Relaxed structures from a DFT study of these cases:
- a single W adatom on monolayer WSe2
- a 2-atom W cluster on monolayer WSe2
- a 3-atom W cluster on monolayer WSe2
- a 4-atom W cluster on monolayer WSe2
- a 5-atom W cluster on monolayer WSe2
- a 6-atom W cluster on monolayer WSe2

They can include metastable forms and reference structures, such as a clean host or a free molecule. Learned potentials proposed many of the starting structures, and made any amorphous part.

A slab (Se32W17, net moment 6 μB), relaxed in r2SCAN+rVV10:
49
Lattice="13.1976 0 0 6.5988 11.4295 0 0 0 21.8" pbc="T T F"
Se 1.669 0.941 2.043
Se 4.93 0.941 2.043
Se 8.244 0.949 1.988
Se 11.553 0.949 1.988
Se 3.299 3.809 1.99
Se 6.593 3.807 1.988
Se 9.898 3.81 1.99
Se 13.203 3.807 1.988
Se 4.948 6.668 1.984
Se 8.248 6.673 1.988
Se 11.549 6.673 1.988
Se 14.848 6.668 1.984
Se 6.599 9.525 1.99
Se 9.898 9.547 2.043
Se 13.197 9.525 1.99
Se 16.497 9.524 1.984
W 9.898 -0.001 3.65
W 6.598 5.715 3.65
W 13.198 5.715 3.65
W 3.299 0 3.73
W 4.947 2.877 3.665
W 8.245 2.856 3.654
W 11.551 2.856 3.653
W 14.849 2.877 3.665
W 9.898 5.718 3.653
W 16.497 5.717 3.652
W 8.231 8.564 3.665
W 11.566 8.564 3.665
W 14.85 8.571 3.652
W 18.145 8.571 3.652
W 13.214 11.418 3.665
W 19.78 11.418 3.665
Se 8.264 0.954 5.323
Se 11.532 0.954 5.323
Se 3.3 3.827 5.333
Se 6.608 3.823 5.323
Se 9.898 3.81 5.314
Se 13.188 3.823 5.323
Se 4.948 6.668 5.316
Se 8.242 6.652 5.323
Se 11.555 6.652 5.323
Se 14.849 6.668 5.316
Se 6.584 9.516 5.333
Se 13.213 9.516 5.333
Se 16.497 9.523 5.316
Se 1.571 0.998 5.385
Se 5.027 0.997 5.385
Se 9.898 9.434 5.385
W 3.299 0 7.016

A slab (Se32W17, net moment 6 μB), relaxed in r2SCAN+rVV10:
49
Lattice="13.1976 0 0 6.5988 11.4295 0 0 0 21.8" pbc="T T F"
Se 1.655 0.95 1.987
Se 8.244 0.949 1.987
Se 4.949 0.952 1.989
Se 11.547 0.952 1.991
Se 3.301 3.811 1.984
Se 6.598 3.811 1.983
Se 9.899 3.815 1.987
Se 13.198 3.815 1.987
Se 4.949 6.666 1.983
Se 8.248 6.667 1.989
Se 11.548 6.69 2.043
Se 14.847 6.667 1.989
Se 6.604 9.522 1.987
Se 9.918 9.513 2.043
Se 13.177 9.513 2.043
Se 16.492 9.522 1.987
W 1.651 2.858 3.649
W 8.248 2.858 3.649
W 4.949 8.572 3.649
W 3.301 0.02 3.665
W 6.597 0.019 3.664
W 4.949 2.86 3.652
W 11.548 2.861 3.654
W 3.302 5.714 3.652
W 6.596 5.713 3.652
W 9.88 5.706 3.664
W 13.216 5.706 3.665
W 8.232 8.561 3.664
W 11.548 8.572 3.731
W 14.863 8.561 3.664
W 6.602 11.428 3.654
W 16.494 11.427 3.654
Se 1.641 0.966 5.324
Se 4.95 0.969 5.333
Se 8.257 0.966 5.323
Se 11.548 0.952 5.315
Se 3.301 3.811 5.316
Se 6.598 3.81 5.316
Se 9.891 3.795 5.323
Se 13.205 3.795 5.324
Se 4.949 6.666 5.316
Se 8.234 6.659 5.333
Se 14.862 6.659 5.333
Se 6.583 9.525 5.323
Se 16.513 9.525 5.323
Se 11.548 6.576 5.385
Se 9.819 9.57 5.386
Se 13.277 9.57 5.385
W 11.549 8.572 7.011

A slab (Se32W17), relaxed in r2SCAN+rVV10:
49
Lattice="13.1976 0 0 6.5988 11.4295 0 0 0 21.8" pbc="T T F"
Se 11.541 6.618 1.924
Se 14.853 6.618 1.925
Se 6.599 9.544 1.933
Se 13.197 9.47 1.881
Se 9.829 9.586 1.866
Se 16.566 9.586 1.866
Se 5.001 0.902 2.006
Se 8.196 0.902 2.006
Se 1.653 0.985 1.963
Se 11.544 0.985 1.962
Se 3.324 3.8 1.995
Se 6.599 3.773 1.99
Se 9.874 3.8 1.995
Se 13.197 3.817 1.988
Se 4.951 6.641 1.954
Se 8.246 6.641 1.954
W 11.465 8.566 3.502
W 14.929 8.566 3.503
W 13.198 0.015 3.613
W 11.545 2.87 3.649
W 14.849 2.871 3.649
W 6.598 5.697 3.632
W 9.901 5.735 3.629
W 13.197 5.731 3.639
W 16.495 5.735 3.63
W 4.955 8.574 3.584
W 8.244 8.575 3.583
W 9.893 11.427 3.614
W 16.502 11.428 3.615
W 4.964 2.824 3.659
W 8.234 2.823 3.659
W 13.197 11.238 3.675
Se 9.89 9.525 5.246
Se 16.506 9.525 5.246
Se 1.651 0.95 5.29
Se 4.976 0.861 5.305
Se 8.221 0.861 5.305
Se 11.546 0.95 5.291
Se 3.31 3.816 5.308
Se 6.599 3.792 5.321
Se 9.887 3.816 5.307
Se 13.197 3.819 5.31
Se 4.957 6.686 5.28
Se 8.241 6.686 5.279
Se 6.599 9.525 5.257
Se 11.588 6.717 5.353
Se 14.807 6.717 5.354
W 13.197 8.791 5.413
Se 13.2 9.904 7.406

A slab (Se32W17, net moment 6 μB), relaxed in PBEsol:
49
Lattice="13.0828 0 0 6.5414 11.33 0 0 0 21.6103" pbc="T T F"
Se 8.169 0.938 1.944
Se 11.454 0.939 1.944
Se 3.27 3.774 1.948
Se 6.533 3.774 1.944
Se 9.812 3.777 1.946
Se 13.091 3.774 1.944
Se 4.906 6.61 1.94
Se 8.175 6.618 1.944
Se 11.449 6.618 1.944
Se 14.719 6.609 1.94
Se 6.543 9.443 1.947
Se 13.08 9.443 1.948
Se 16.354 9.441 1.94
Se 1.665 0.927 2.014
Se 4.877 0.927 2.014
Se 9.812 9.476 2.014
W 8.172 2.83 3.616
W 11.452 2.83 3.616
W 4.902 2.855 3.633
W 14.722 2.855 3.634
W 3.271 5.667 3.616
W 6.54 5.666 3.614
W 9.812 5.67 3.616
W 13.084 5.666 3.614
W 4.905 8.497 3.616
W 8.156 8.489 3.633
W 11.469 8.489 3.634
W 14.719 8.497 3.615
W 13.101 11.316 3.634
W 16.353 11.329 3.613
W 19.606 11.316 3.634
W 3.271 0 3.72
Se 8.197 0.948 5.296
Se 11.427 0.948 5.296
Se 3.271 3.796 5.311
Se 6.554 3.792 5.296
Se 9.812 3.777 5.284
Se 13.069 3.792 5.296
Se 4.903 6.611 5.288
Se 8.17 6.59 5.296
Se 11.454 6.59 5.296
Se 14.721 6.611 5.288
Se 6.525 9.432 5.311
Se 13.1 9.432 5.311
Se 16.353 9.439 5.288
Se 1.526 1.007 5.38
Se 5.016 1.008 5.38
Se 9.812 9.316 5.38
W 3.271 0 6.854

A slab (Se32W17, net moment 6 μB), relaxed in rev-vdW-DF2:
49
Lattice="13.2181 0 0 6.609 11.4472 0 0 0 21.8338" pbc="T T F"
Se 1.675 0.942 2.041
Se 4.934 0.941 2.041
Se 8.253 0.95 1.974
Se 11.573 0.949 1.973
Se 3.304 3.813 1.976
Se 6.601 3.811 1.974
Se 9.913 3.816 1.978
Se 13.227 3.811 1.974
Se 4.954 6.679 1.968
Se 8.261 6.688 1.974
Se 11.566 6.688 1.974
Se 14.872 6.678 1.968
Se 6.611 9.539 1.976
Se 13.216 9.54 1.976
Se 16.523 9.537 1.968
Se 9.914 9.565 2.042
W 6.607 5.725 3.65
W 13.22 5.724 3.65
W 16.523 11.445 3.65
W 4.953 2.885 3.672
W 8.256 2.859 3.657
W 11.571 2.859 3.655
W 14.874 2.885 3.673
W 9.914 5.73 3.656
W 16.523 5.727 3.653
W 8.239 8.577 3.673
W 11.588 8.576 3.673
W 14.873 8.584 3.653
W 18.172 8.584 3.653
W 13.237 11.432 3.671
W 19.808 11.432 3.671
W 3.305 0 3.751
Se 8.283 0.956 5.345
Se 11.545 0.957 5.344
Se 6.622 3.834 5.345
Se 9.914 3.816 5.332
Se 13.204 3.833 5.345
Se 4.955 6.678 5.334
Se 8.253 6.657 5.345
Se 11.574 6.657 5.345
Se 14.872 6.679 5.334
Se 16.522 9.537 5.334
Se 1.551 1.011 5.422
Se 5.058 1.012 5.422
Se 3.305 3.837 5.358
Se 9.914 9.423 5.423
Se 6.59 9.53 5.357
Se 13.237 9.529 5.357
W 3.305 0 6.951

A slab (Se32W18), relaxed in r2SCAN+rVV10:
50
Lattice="13.1976 0 0 6.5988 11.4295 0 0 0 21.8" pbc="T T F"
Se 1.648 0.954 1.989
Se 4.949 0.956 1.99
Se 8.248 0.958 1.993
Se 11.548 0.952 1.989
Se 3.297 3.811 1.988
Se 6.601 3.829 2.037
Se 9.899 3.81 1.99
Se 13.198 3.809 1.989
Se 4.966 6.658 2.04
Se 8.233 6.657 2.036
Se 11.543 6.665 1.993
Se 14.852 6.666 1.993
Se 6.598 9.527 1.989
Se 9.896 9.523 1.99
Se 13.198 9.525 1.995
Se 16.502 9.521 1.992
W -0.001 0 3.656
W 3.297 0.001 3.651
W 6.598 0.004 3.656
W 9.899 -0.001 3.652
W 1.649 2.857 3.656
W 4.926 2.855 3.659
W 8.27 2.857 3.665
W 11.547 2.857 3.655
W 6.601 5.713 3.722
W 9.907 5.696 3.665
W 13.197 5.713 3.652
W 16.484 5.697 3.664
W 8.239 8.59 3.659
W 11.543 8.57 3.656
W 14.85 8.57 3.657
W 18.155 8.592 3.664
Se 4.942 0.945 5.319
Se 8.257 0.942 5.322
Se 1.649 0.954 5.317
Se 11.548 0.953 5.319
Se 3.291 3.803 5.335
Se 9.909 3.804 5.338
Se 13.197 3.809 5.318
Se 11.561 6.666 5.321
Se 14.836 6.667 5.321
Se 6.601 9.535 5.335
Se 9.902 9.536 5.32
Se 13.197 9.525 5.317
Se 16.492 9.536 5.323
Se 6.599 3.731 5.375
Se 4.889 6.703 5.37
Se 8.317 6.708 5.376
W 6.642 5.691 7.051
W 7.036 5.48 9.181

A slab (Se32W18), relaxed in r2SCAN+rVV10:
50
Lattice="13.1976 0 0 6.5988 11.4295 0 0 0 21.8" pbc="T T F"
Se 1.65 0.95 1.991
Se 4.949 0.944 1.997
Se 8.248 0.95 1.991
Se 11.548 0.953 1.995
Se 3.3 3.813 2.004
Se 6.598 3.813 2.004
Se 9.901 3.812 1.992
Se 13.195 3.812 1.992
Se 4.949 6.668 2.002
Se 8.248 6.665 2.004
Se 11.548 6.666 2.008
Se 14.848 6.665 2.004
Se 6.606 9.527 1.989
Se 9.897 9.521 2.006
Se 13.198 9.521 2.006
Se 16.489 9.527 1.989
W 8.26 2.851 3.65
W 14.836 2.851 3.65
W 18.147 8.593 3.646
W 0.003 -0.001 3.658
W 3.297 0.002 3.666
W 6.601 0.001 3.666
W 9.895 -0.001 3.658
W 4.949 2.844 3.659
W 11.548 2.86 3.659
W 3.302 5.719 3.675
W 6.596 5.719 3.675
W 9.896 5.709 3.669
W 13.2 5.709 3.669
W 8.244 8.569 3.668
W 11.548 8.571 3.671
W 14.852 8.569 3.668
Se 4.949 0.945 5.337
Se 1.645 0.955 5.327
Se 8.253 0.955 5.327
Se 11.548 0.952 5.32
Se 3.312 3.812 5.339
Se 6.586 3.812 5.339
Se 9.899 3.803 5.33
Se 13.197 3.803 5.33
Se 4.949 6.689 5.331
Se 8.251 6.668 5.343
Se 11.548 6.663 5.333
Se 14.845 6.668 5.343
Se 6.596 9.53 5.329
Se 9.894 9.524 5.332
Se 13.201 9.524 5.332
Se 16.5 9.53 5.329
W 4.949 3.992 7.515
W 4.948 6.09 7.897

A slab (Se32W18), relaxed in r2SCAN+rVV10:
50
Lattice="13.1976 0 0 6.5988 11.4295 0 0 0 21.8" pbc="T T F"
Se 1.653 0.958 1.992
Se 4.954 0.955 2.004
Se 8.253 0.953 2.007
Se 11.541 0.955 1.995
Se 3.302 3.809 1.996
Se 6.602 3.814 2.006
Se 9.895 3.808 2
Se 13.196 3.809 1.995
Se 4.951 6.666 2.007
Se 8.248 6.66 1.995
Se 11.546 6.667 1.995
Se 14.845 6.666 1.995
Se 6.6 9.525 1.994
Se 9.904 9.525 1.992
Se 13.198 9.527 1.996
Se 16.497 9.527 2.007
W 13.198 0.01 3.65
W 8.258 8.567 3.65
W 3.299 0 3.661
W 9.9 0.004 3.672
W 1.651 2.86 3.661
W 4.95 2.862 3.668
W 8.25 2.858 3.672
W 11.548 2.86 3.662
W 6.603 5.715 3.672
W 9.901 5.714 3.663
W 13.193 5.712 3.659
W 16.49 5.708 3.662
W 4.955 8.575 3.663
W 11.551 8.572 3.662
W 14.838 8.569 3.662
W 13.202 11.428 3.668
Se 1.65 0.953 5.325
Se 4.948 0.952 5.328
Se 8.249 0.954 5.339
Se 11.554 0.958 5.333
Se 3.296 3.807 5.333
Se 6.6 3.809 5.339
Se 9.902 3.812 5.332
Se 13.197 3.81 5.327
Se 4.928 6.663 5.349
Se 8.256 6.67 5.333
Se 11.548 6.666 5.327
Se 14.84 6.663 5.329
Se 6.606 9.529 5.32
Se 9.899 9.524 5.325
Se 13.194 9.523 5.333
Se 16.483 9.509 5.349
W 17.498 8.197 7.536
W 6.125 9.251 7.882

A slab (Se32W18), relaxed in r2SCAN+rVV10:
50
Lattice="13.1976 0 0 6.5988 11.4295 0 0 0 21.8" pbc="T T F"
Se 1.653 0.95 1.991
Se 4.965 0.942 2.032
Se 8.231 0.943 2.032
Se 11.545 0.951 1.991
Se 3.303 3.809 1.992
Se 6.599 3.81 1.986
Se 9.895 3.808 1.992
Se 13.197 3.809 1.995
Se 4.949 6.667 1.989
Se 8.248 6.668 1.989
Se 11.547 6.67 1.991
Se 14.848 6.672 1.992
Se 6.6 9.524 1.989
Se 9.896 9.524 1.987
Se 13.199 9.544 2.032
Se 16.496 9.523 1.987
W 0 -0.001 3.654
W 6.599 0 3.719
W 1.654 2.855 3.657
W 4.959 2.876 3.662
W 8.239 2.876 3.662
W 11.544 2.855 3.658
W 3.301 5.715 3.654
W 6.599 5.714 3.655
W 9.897 5.715 3.654
W 13.198 5.719 3.656
W 4.948 8.573 3.654
W 8.249 8.573 3.657
W 11.527 8.572 3.661
W 14.868 8.572 3.664
W 9.887 11.411 3.663
W 16.508 11.412 3.661
Se 11.557 0.95 5.323
Se 1.639 0.951 5.324
Se 3.296 3.819 5.323
Se 6.598 3.82 5.338
Se 9.901 3.819 5.324
Se 13.198 3.81 5.318
Se 4.952 6.669 5.319
Se 8.246 6.667 5.32
Se 11.542 6.66 5.323
Se 14.853 6.659 5.324
Se 6.597 9.522 5.32
Se 9.891 9.519 5.338
Se 16.507 9.52 5.338
Se 4.886 0.989 5.371
Se 8.312 0.988 5.371
Se 13.196 9.452 5.372
W 13.198 11.428 7.062
W 13.2 11.414 9.236

A slab (Se32W18), relaxed in r2SCAN+rVV10:
50
Lattice="13.1976 0 0 6.5988 11.4295 0 0 0 21.8" pbc="T T F"
Se 4.949 0.949 1.99
Se 1.652 0.951 1.987
Se 8.246 0.951 1.988
Se 11.547 0.972 2.034
Se 3.295 3.807 1.99
Se 6.603 3.809 1.992
Se 9.915 3.799 2.034
Se 13.181 3.8 2.035
Se 4.951 6.668 1.995
Se 8.251 6.664 1.991
Se 11.548 6.669 1.987
Se 14.843 6.665 1.991
Se 6.598 9.528 1.99
Se 9.9 9.526 1.988
Se 13.196 9.526 1.99
Se 16.497 9.528 1.991
W 0.022 -0.001 3.661
W 3.299 0 3.657
W 6.599 0 3.658
W 1.661 2.839 3.662
W 8.236 2.839 3.662
W 4.949 2.856 3.652
W 11.548 2.857 3.721
W 6.603 5.713 3.659
W 9.908 5.734 3.661
W 13.187 5.734 3.662
W 16.493 5.712 3.654
W 8.25 8.573 3.651
W 11.548 8.571 3.656
W 14.846 8.573 3.653
W 18.147 8.577 3.658
W 16.475 11.428 3.662
Se 1.658 0.947 5.338
Se 8.24 0.947 5.337
Se 4.948 0.952 5.32
Se 3.311 3.809 5.322
Se 6.588 3.806 5.324
Se 4.946 6.666 5.318
Se 8.246 6.679 5.322
Se 11.548 6.678 5.338
Se 14.852 6.676 5.322
Se 6.607 9.516 5.322
Se 9.899 9.524 5.319
Se 13.196 9.524 5.32
Se 16.489 9.517 5.324
Se 11.549 0.875 5.372
Se 9.832 3.849 5.372
Se 13.263 3.847 5.373
W 11.54 2.852 7.045
W 11.477 2.806 9.219

A slab (Se32W18), relaxed in r2SCAN+rVV10:
50
Lattice="13.1976 0 0 6.5988 11.4295 0 0 0 21.8" pbc="T T F"
Se 1.632 0.942 1.93
Se 11.523 0.938 1.944
Se 4.947 0.954 1.94
Se 13.171 3.746 1.884
Se 3.3 3.807 1.94
Se 6.598 3.81 1.94
Se 11.541 6.663 1.867
Se 14.871 6.676 1.903
Se 6.573 9.51 1.944
Se 9.83 9.533 1.884
Se 13.218 9.54 1.903
Se 8.239 0.97 1.965
Se 9.903 3.857 2.005
Se 8.292 6.648 2.005
Se 4.959 6.651 1.964
Se 16.496 9.524 1.958
W 13.191 5.687 3.506
W 11.52 8.58 3.506
W 9.886 0.001 3.623
W 11.572 2.843 3.615
W 4.951 2.859 3.615
W 8.212 2.889 3.623
W 14.831 2.852 3.586
W 6.607 5.668 3.623
W 16.475 5.703 3.603
W 4.944 8.561 3.623
W 8.248 8.6 3.615
W 14.83 8.562 3.593
W 9.885 11.418 3.586
W 13.176 11.416 3.603
W 19.781 11.421 3.602
W 10.023 5.787 3.677
Se 1.642 0.948 5.259
Se 4.927 0.94 5.264
Se 11.549 0.938 5.281
Se 8.222 0.953 5.274
Se 3.278 3.797 5.264
Se 6.587 3.803 5.317
Se 9.942 3.81 5.309
Se 13.179 3.839 5.25
Se 4.936 6.645 5.274
Se 8.27 6.705 5.309
Se 14.782 6.664 5.278
Se 6.587 9.533 5.281
Se 9.915 9.494 5.25
Se 13.163 9.47 5.278
Se 16.475 9.512 5.274
W 12.002 6.931 5.527
W 10.275 5.933 6.638
Se 11.837 6.83 8.166

A slab (Se32W18), relaxed in PBEsol:
50
Lattice="13.0828 0 0 6.5414 11.33 0 0 0 21.6103" pbc="T T F"
Se 4.906 0.923 1.944
Se 1.634 0.946 1.957
Se 8.178 0.946 1.957
Se 11.447 0.946 1.962
Se 3.266 3.779 1.955
Se 6.546 3.778 1.954
Se 9.815 3.778 1.959
Se 13.08 3.778 1.959
Se 4.906 6.614 1.959
Se 8.182 6.609 1.959
Se 11.447 6.606 1.972
Se 14.713 6.609 1.959
Se 6.55 9.446 1.951
Se 9.81 9.436 1.968
Se 13.085 9.436 1.968
Se 16.344 9.446 1.951
W 3.27 0.002 3.633
W 6.542 0.002 3.633
W 4.906 2.811 3.605
W 8.185 2.832 3.625
W 11.447 2.835 3.635
W 14.71 2.832 3.626
W 6.543 5.667 3.632
W 9.807 5.659 3.64
W 13.088 5.659 3.64
W 16.352 5.667 3.632
W 8.171 8.492 3.638
W 11.447 8.496 3.64
W 14.724 8.492 3.638
W 17.989 8.523 3.618
W 6.544 11.329 3.631
W 16.35 11.329 3.631
Se 1.634 0.948 5.305
Se 4.906 0.942 5.306
Se 8.178 0.948 5.305
Se 11.447 0.944 5.302
Se 3.316 3.786 5.31
Se 6.496 3.786 5.309
Se 9.811 3.771 5.312
Se 13.084 3.771 5.313
Se 4.906 6.626 5.291
Se 8.172 6.607 5.321
Se 11.447 6.605 5.31
Se 14.723 6.607 5.321
Se 6.54 9.446 5.31
Se 9.808 9.442 5.308
Se 13.087 9.442 5.308
Se 16.355 9.446 5.31
W 4.907 4.09 7.456
W 4.909 6.126 7.788

A slab (Se32W18), relaxed in rev-vdW-DF2:
50
Lattice="13.2181 0 0 6.609 11.4472 0 0 0 21.8338" pbc="T T F"
Se 4.957 0.936 1.976
Se 1.651 0.955 1.985
Se 8.262 0.955 1.985
Se 11.566 0.956 1.991
Se 3.302 3.817 1.985
Se 6.612 3.817 1.985
Se 9.916 3.817 1.988
Se 13.215 3.817 1.988
Se 4.957 6.681 1.991
Se 8.265 6.676 1.99
Se 11.566 6.675 2.001
Se 14.867 6.676 1.99
Se 6.619 9.545 1.979
Se 9.912 9.533 1.996
Se 13.22 9.533 1.996
Se 16.513 9.545 1.979
W 4.957 2.842 3.648
W 0.003 -0.001 3.668
W 3.303 0.001 3.67
W 6.61 0.001 3.67
W 9.91 -0.001 3.668
W 8.269 2.861 3.662
W 11.566 2.864 3.673
W 14.863 2.861 3.662
W 6.612 5.724 3.673
W 9.909 5.717 3.677
W 13.222 5.717 3.677
W 16.52 5.724 3.673
W 8.256 8.58 3.675
W 11.566 8.584 3.677
W 14.876 8.58 3.675
W 18.175 8.614 3.653
Se 11.566 0.953 5.347
Se 4.957 6.7 5.336
Se 4.957 0.948 5.351
Se 1.651 0.958 5.351
Se 8.262 0.958 5.351
Se 3.346 3.821 5.358
Se 6.568 3.821 5.358
Se 9.911 3.81 5.358
Se 13.22 3.81 5.358
Se 8.258 6.676 5.366
Se 11.566 6.673 5.356
Se 14.873 6.676 5.366
Se 6.608 9.544 5.355
Se 9.909 9.539 5.353
Se 13.222 9.539 5.353
Se 16.524 9.544 5.355
W 4.958 4.158 7.582
W 4.958 6.206 7.876

A slab (Se32W18), relaxed in PBEsol:
50
Lattice="13.0828 0 0 6.5414 11.33 0 0 0 21.6103" pbc="T T F"
Se 1.64 0.943 1.945
Se 8.172 0.942 1.945
Se 8.18 6.608 1.95
Se 11.448 6.613 1.946
Se 14.714 6.607 1.95
Se 6.543 9.445 1.949
Se 16.352 9.445 1.949
Se 4.905 0.941 1.952
Se 11.448 0.964 1.996
Se 3.268 3.774 1.95
Se 6.543 3.774 1.95
Se 9.829 3.767 1.996
Se 13.066 3.767 1.997
Se 4.906 6.609 1.954
Se 9.816 9.444 1.952
Se 13.079 9.444 1.951
W 0.025 0.001 3.628
W 3.268 0.002 3.628
W 6.544 0.002 3.627
W 9.787 0.001 3.628
W 1.648 2.81 3.63
W 4.906 2.831 3.621
W 8.165 2.81 3.629
W 6.546 5.663 3.623
W 9.825 5.686 3.629
W 13.07 5.686 3.63
W 16.349 5.663 3.623
W 8.179 8.498 3.62
W 11.447 8.494 3.628
W 14.716 8.498 3.619
W 17.989 8.503 3.622
W 11.447 2.831 3.689
Se 1.639 0.941 5.318
Se 4.907 0.944 5.298
Se 8.173 0.942 5.317
Se 3.282 3.775 5.298
Se 6.531 3.774 5.297
Se 4.906 6.61 5.291
Se 8.173 6.62 5.297
Se 11.447 6.613 5.317
Se 14.722 6.621 5.298
Se 6.549 9.433 5.296
Se 9.812 9.441 5.297
Se 13.083 9.442 5.297
Se 16.346 9.434 5.296
Se 11.447 0.86 5.353
Se 9.741 3.817 5.35
Se 13.153 3.817 5.35
W 11.446 2.826 6.981
W 11.43 2.746 9.085

A slab (Se32W18), relaxed in rev-vdW-DF2:
50
Lattice="13.2181 0 0 6.609 11.4472 0 0 0 21.8338" pbc="T T F"
Se 1.657 0.952 1.974
Se 4.958 0.95 1.981
Se 8.257 0.952 1.974
Se 11.565 0.969 2.023
Se 3.301 3.814 1.979
Se 6.613 3.816 1.981
Se 9.927 3.807 2.023
Se 13.204 3.808 2.023
Se 4.959 6.679 1.987
Se 8.262 6.676 1.981
Se 11.567 6.682 1.974
Se 14.867 6.676 1.979
Se 6.608 9.541 1.981
Se 9.915 9.54 1.981
Se 13.215 9.542 1.981
Se 16.524 9.543 1.981
W 0.025 0.001 3.664
W 3.302 0.002 3.665
W 6.612 0.002 3.666
W 9.888 0.002 3.667
W 1.665 2.84 3.666
W 8.25 2.839 3.667
W 4.956 2.86 3.657
W 11.564 2.861 3.719
W 6.614 5.721 3.666
W 9.927 5.745 3.664
W 13.206 5.746 3.666
W 16.518 5.721 3.662
W 8.263 8.586 3.659
W 11.566 8.583 3.664
W 14.869 8.586 3.657
W 18.175 8.591 3.665
Se 4.956 0.955 5.343
Se 3.316 3.813 5.344
Se 6.598 3.81 5.345
Se 4.955 6.677 5.34
Se 8.261 6.688 5.345
Se 14.873 6.689 5.344
Se 6.618 9.534 5.345
Se 9.914 9.54 5.343
Se 13.218 9.538 5.343
Se 16.512 9.533 5.345
Se 11.567 0.878 5.394
Se 1.657 0.95 5.362
Se 8.256 0.951 5.364
Se 9.849 3.854 5.394
Se 13.28 3.852 5.39
Se 11.566 6.684 5.362
W 11.556 2.856 7.068
W 11.46 2.797 9.178

A slab (Se32W19, net moment 2 μB), relaxed in r2SCAN+rVV10:
51
Lattice="13.1976 0 0 6.5988 11.4295 0 0 0 21.8" pbc="T T F"
Se 4.953 0.947 1.975
Se 1.642 0.951 1.979
Se 8.253 0.96 1.997
Se 11.546 0.954 1.985
Se 3.288 3.813 1.972
Se 6.595 3.834 2.034
Se 9.893 3.812 2.002
Se 13.188 3.806 1.985
Se 8.224 6.662 2.04
Se 11.541 6.663 1.984
Se 14.855 6.664 1.991
Se 6.591 9.525 1.99
Se 9.9 9.522 1.977
Se 13.202 9.521 1.995
Se 16.511 9.514 1.998
Se 4.981 6.651 2.054
W 3.298 0.002 3.638
W 4.908 2.843 3.643
W 14.844 2.855 3.645
W 13.195 5.711 3.647
W 6.596 0.002 3.654
W 13.192 0.001 3.653
W 11.548 2.845 3.654
W 8.257 2.862 3.664
W 3.281 5.684 3.66
W 6.616 5.703 3.734
W 9.903 5.717 3.665
W 4.966 8.594 3.676
W 8.245 8.608 3.655
W 11.543 8.566 3.652
W 14.854 8.567 3.658
W 16.505 11.424 3.654
Se 4.937 0.94 5.311
Se 8.259 0.94 5.318
Se 11.55 0.949 5.327
Se 1.649 0.953 5.307
Se 3.282 3.791 5.33
Se 13.198 3.804 5.311
Se 11.565 6.665 5.323
Se 14.834 6.66 5.319
Se 6.607 9.543 5.344
Se 13.196 9.522 5.313
Se 16.492 9.534 5.329
Se 9.909 9.551 5.317
Se 6.561 3.691 5.38
Se 9.896 3.822 5.354
Se 4.88 6.692 5.367
Se 8.396 6.794 5.439
W 6.714 5.661 6.903
W 8.474 4.125 7.628
W 8.685 6.235 8.187

A slab (Se32W19, net moment 2 μB), relaxed in r2SCAN+rVV10:
51
Lattice="13.1976 0 0 6.5988 11.4295 0 0 0 21.8" pbc="T T F"
Se 11.54 0.944 1.994
Se 1.65 0.952 1.996
Se 4.952 0.951 1.987
Se 8.253 0.954 1.982
Se 3.302 3.819 1.993
Se 6.599 3.811 1.99
Se 9.896 3.811 1.986
Se 13.201 3.82 1.994
Se 4.952 6.667 1.988
Se 8.247 6.665 1.99
Se 11.55 6.665 1.981
Se 14.853 6.686 2.035
Se 6.592 9.519 1.993
Se 9.901 9.525 1.988
Se 13.224 9.511 2.037
Se 16.483 9.511 2.034
W 11.544 2.858 3.647
W 6.613 0.03 3.656
W 9.873 0.017 3.665
W 1.653 2.86 3.657
W 4.95 2.856 3.652
W 8.248 2.855 3.654
W 3.328 5.715 3.664
W 6.598 5.714 3.659
W 9.9 5.715 3.653
W 13.169 5.726 3.664
W 4.959 8.546 3.664
W 11.531 8.544 3.656
W 8.249 8.569 3.651
W 14.858 8.566 3.717
W 6.596 11.425 3.657
W 9.903 11.427 3.657
Se 1.651 0.952 5.317
Se 4.948 0.962 5.322
Se 8.242 0.966 5.342
Se 11.551 0.967 5.315
Se 3.309 3.799 5.324
Se 6.601 3.808 5.318
Se 9.897 3.811 5.315
Se 13.188 3.8 5.315
Se 4.96 6.66 5.345
Se 8.252 6.664 5.317
Se 11.534 6.667 5.342
Se 6.613 9.521 5.321
Se 9.891 9.521 5.32
Se 14.835 6.575 5.383
Se 13.11 9.577 5.382
Se 16.571 9.581 5.387
W 14.83 8.581 6.926
W 13.123 9.588 8.241
W 14.759 8.636 9.348

A slab (Se32W19, net moment 2 μB), relaxed in r2SCAN+rVV10:
51
Lattice="13.1976 0 0 6.5988 11.4295 0 0 0 21.8" pbc="T T F"
Se 1.651 0.955 2.001
Se 4.949 0.952 2.011
Se 8.247 0.955 2.001
Se 11.548 0.959 1.981
Se 3.298 3.807 2.001
Se 6.6 3.807 2.001
Se 9.898 3.809 1.998
Se 13.198 3.809 1.998
Se 4.949 6.662 2.003
Se 8.254 6.664 1.981
Se 11.548 6.668 1.998
Se 14.842 6.664 1.981
Se 6.603 9.527 2.004
Se 9.902 9.524 2.001
Se 13.194 9.524 2.001
Se 16.492 9.527 2.003
W 9.913 0.022 3.657
W 13.183 0.022 3.657
W 4.949 2.863 3.671
W 8.251 2.859 3.668
W 11.548 2.854 3.661
W 14.845 2.859 3.668
W 6.625 5.716 3.657
W 9.896 5.716 3.661
W 13.2 5.716 3.661
W 16.471 5.716 3.657
W 8.261 8.548 3.657
W 14.836 8.549 3.657
W 4.949 8.572 3.661
W 11.548 8.569 3.668
W 9.893 11.427 3.672
W 13.202 11.426 3.671
Se 1.643 0.954 5.334
Se 4.949 0.952 5.333
Se 8.255 0.954 5.334
Se 11.548 0.958 5.345
Se 3.295 3.814 5.334
Se 6.604 3.814 5.334
Se 9.903 3.813 5.329
Se 13.193 3.812 5.329
Se 4.949 6.665 5.322
Se 8.254 6.664 5.345
Se 11.548 6.662 5.33
Se 14.842 6.664 5.345
Se 6.601 9.526 5.322
Se 9.897 9.518 5.334
Se 13.199 9.518 5.334
Se 16.495 9.525 5.322
W 4.949 7.257 7.868
W 6.081 9.234 7.866
W 17 9.225 7.869
